Computed properties of Ti4TaNb3Te4 (I4mm)

Ti4TaNb3Te4 was built from TiNbSe (P4/nmm; itself a constructed crystal) by replacing Se by Te, then replacing 25% of the Nb by Ta in an ordered pattern.

r2SCAN+D3(BJ): meta-GGA DFT (VASP), gave the structure
rev-vdW-DF2: plane-wave DFT (VASP), relaxed for itself

Computing times, on virtual CPUs of a shared Intel Xeon server
Method | k-points | One run
r2SCAN+D3(BJ) (VASP) | 7×7×7 | 3.5 min on 6 CPUs
rev-vdW-DF2 (VASP) | 7×7×7 | 3.1 min on 12 CPUs
TM (VASP) | 7×7×7 | 41 min on 4 CPUs
One run is the wall time to compute the 12-atom cell from scratch, at fixed geometry with those k-points, plus any analysis of its bands, orbitals and charges, which differs between methods.

The density of states is a broadened average over interpolated bands, and can be 20% or more from the value at the Fermi level itself.

The crystal is tetragonal (I4mm). Its primitive cell in extended XYZ format, in Å:
12
Lattice="-3.4602 3.4602 0 -3.4602 -3.4602 0 3.4602 0 10.5038" pbc="T T T"
Ti -5.19 0 2.332
Ti -1.73 0 2.304
Ti 0 1.73 8.178
Ti 0 -1.73 8.178
Te 1.73 0 6.824
Te -1.73 0 6.805
Te -3.46 -1.73 3.692
Te -3.46 1.73 3.692
Ta 1.73 0 9.769
Nb -1.73 0 9.748
Nb -3.46 -1.73 0.751
Nb -3.46 1.73 0.751

Method | Formation energy (eV/atom) | Volume per atom (Å³) | Density of states within 0.4 eV of E_F (states/eV per atom)
r2SCAN+D3(BJ) | −0.516 | 20.96 | 0.69
rev-vdW-DF2 | −0.448 | 21.03 | 0.76

It has no band gap in r2SCAN+D3(BJ), and the states at the Fermi level are mainly Ti d and Nb d.